Relaxed structures from a DFT study of gaseous VI4; name: vanadium tetraiodide

They can include metastable forms and fragments. An ion may have rearranged or come apart. Learned potentials proposed many of the starting structures.

The neutral form of VI4 (4 I and 1 V atoms, doublet), relaxed in ωB97X-D3(BJ):
5
pbc="F F F"
V -0.001 0 -0.001
I 0.485 -2.225 -0.903
I -2.395 0.221 0.476
I 0.692 1.657 -1.668
I 1.218 0.347 2.096

The cation of VI4 (4 I and 1 V atoms, charge +1, singlet), relaxed in ωB97X-D3(BJ):
5
pbc="F F F"
V 0 0 0
I 1.427 -0.467 -1.846
I 1.052 1.58 1.435
I -0.422 -2.008 1.205
I -2.057 0.895 -0.794

The anion of VI4 (4 I and 1 V atoms, charge -1, triplet), relaxed in ωB97X-D3(BJ):
5
pbc="F F F"
V -0.001 0 0
I -0.032 -2.095 1.469
I -1.704 1.693 0.885
I 2.342 1.031 0.052
I -0.605 -0.629 -2.407
